Relaxed crystal structures

LaMnSbTe (P4/nmm), relaxed in r2SCAN+rVV10:
{"group": "P4/nmm", "origin": 2, "cell": {"a": 4.53, "c": 13.029}, "sites": [["Mn", "2a", 0.75, 0.25, 0], ["Sb", "2c", 0.25, 0.25, 0.1188], ["La", "2c", 0.25, 0.25, 0.3573], ["Te", "2c", 0.25, 0.25, 0.6153]]}

LaMnSbTe (Pmmn), relaxed in r2SCAN+rVV10:
{"group": "Pmmn", "origin": 2, "cell": {"a": 4.584, "b": 4.358, "c": 12.212}, "sites": [["Mn", "2b", 0.25, 0.75, -0.0055], ["Sb", "2a", 0.25, 0.25, 0.1294], ["La", "2b", 0.25, 0.75, 0.3298], ["Te", "2b", 0.25, 0.75, 0.6025]]}

LaMnAsTe (Pmmn), relaxed in r2SCAN+rVV10:
{"group": "Pmmn", "origin": 2, "cell": {"a": 4.52, "b": 4.213, "c": 11.542}, "sites": [["Mn", "2b", 0.25, 0.75, -0.0107], ["As", "2a", 0.25, 0.25, 0.1168], ["La", "2b", 0.25, 0.75, 0.3127], ["Te", "2b", 0.25, 0.75, 0.6059]]}

YMnAsTe (Pmmn), relaxed in r2SCAN+rVV10:
{"group": "Pmmn", "origin": 2, "cell": {"a": 4.353, "b": 4.051, "c": 11.313}, "sites": [["Mn", "2b", 0.25, 0.75, -0.0091], ["As", "2a", 0.25, 0.25, 0.1255], ["Y", "2b", 0.25, 0.75, 0.3151], ["Te", "2b", 0.25, 0.75, 0.6025]]}

TbMnAsTe (Pmmn), relaxed in r2SCAN+rVV10:
{"group": "Pmmn", "origin": 2, "cell": {"a": 4.352, "b": 4.055, "c": 11.309}, "sites": [["Mn", "2b", 0.25, 0.75, -0.0091], ["As", "2a", 0.25, 0.25, 0.1254], ["Tb", "2b", 0.25, 0.75, 0.3149], ["Te", "2b", 0.25, 0.75, 0.6026]]}

NdMnAsTe (Pmmn), relaxed in r2SCAN+rVV10:
{"group": "Pmmn", "origin": 2, "cell": {"a": 4.435, "b": 4.144, "c": 11.495}, "sites": [["Mn", "2b", 0.25, 0.75, -0.0095], ["As", "2a", 0.25, 0.25, 0.12], ["Nd", "2b", 0.25, 0.75, 0.3127], ["Te", "2b", 0.25, 0.75, 0.6033]]}

LaYMn2As2Te2 (Pmm2), relaxed in r2SCAN+rVV10:
{"group": "Pmm2", "cell": {"a": 4.433, "b": 4.13, "c": 11.455}, "sites": [["Mn", "1b", 0, 0.5, 0.99], ["Mn", "1c", 0.5, 0, 0.0095], ["As", "1a", 0, 0, 0.1205], ["As", "1d", 0.5, 0.5, 0.8786], ["La", "1b", 0, 0.5, 0.318], ["Y", "1c", 0.5, 0, 0.6912], ["Te", "1c", 0.5, 0, 0.409], ["Te", "1b", 0, 0.5, 0.6157]]}

LaMnAsTe (I-4m2), relaxed in r2SCAN+rVV10:
{"group": "I-4m2", "cell": {"a": 4.325, "c": 23.347}, "sites": [["Mn", "2a", 0, 0, 0], ["Mn", "2b", 0, 0, 0.5], ["As", "4f", 0, 0.5, 0.059], ["La", "4e", 0, 0, 0.1554], ["Te", "4e", 0, 0, 0.3014]]}

ThMnSiTe (Pmmn), relaxed in r2SCAN+rVV10:
{"group": "Pmmn", "origin": 2, "cell": {"a": 4.463, "b": 4.134, "c": 11.083}, "sites": [["Mn", "2b", 0.25, 0.75, -0.0128], ["Si", "2a", 0.25, 0.25, 0.115], ["Th", "2b", 0.25, 0.75, 0.2985], ["Te", "2b", 0.25, 0.75, 0.6054]]}

LaNdMn2As2Te2 (Pmm2), relaxed in r2SCAN+rVV10:
{"group": "Pmm2", "cell": {"a": 4.476, "b": 4.178, "c": 11.525}, "sites": [["Mn", "1b", 0, 0.5, 0.9899], ["Mn", "1c", 0.5, 0, 0.01], ["As", "1a", 0, 0, 0.1183], ["As", "1d", 0.5, 0.5, 0.8817], ["La", "1b", 0, 0.5, 0.3148], ["Nd", "1c", 0.5, 0, 0.6897], ["Te", "1c", 0.5, 0, 0.4004], ["Te", "1b", 0, 0.5, 0.6092]]}

LaNdMn2As2Te2 (P3m1), relaxed in r2SCAN+rVV10:
{"group": "P3m1", "cell": {"a": 4.359, "c": 13.953}, "sites": [["Mn", "1c", "2/3", "1/3", 0.0659], ["Mn", "1b", "1/3", "2/3", 0.9416], ["As", "1b", "1/3", "2/3", 0.1219], ["As", "1c", "2/3", "1/3", 0.8861], ["La", "1a", 0, 0, 0.2667], ["Nd", "1a", 0, 0, 0.7469], ["Te", "1c", "2/3", "1/3", 0.3935], ["Te", "1b", "1/3", "2/3", 0.6247]]}

LaNdMn2As2Te2 (P21/m), relaxed in r2SCAN+rVV10:
{"group": "P2_1/m", "cell": {"a": 8.957, "b": 4.179, "c": 11.515, "beta": 89.99}, "sites": [["Mn", "2e", 0.1258, 0.25, 0.988], ["Mn", "2e", 0.6242, 0.25, 0.9918], ["As", "2e", 0.8735, 0.25, 0.8834], ["As", "2e", 0.3766, 0.25, 0.8798], ["La", "2e", 0.1254, 0.25, 0.3124], ["Nd", "2e", 0.6245, 0.25, 0.3131], ["Te", "2e", 0.1286, 0.25, 0.6056], ["Te", "2e", 0.6215, 0.25, 0.6038]]}
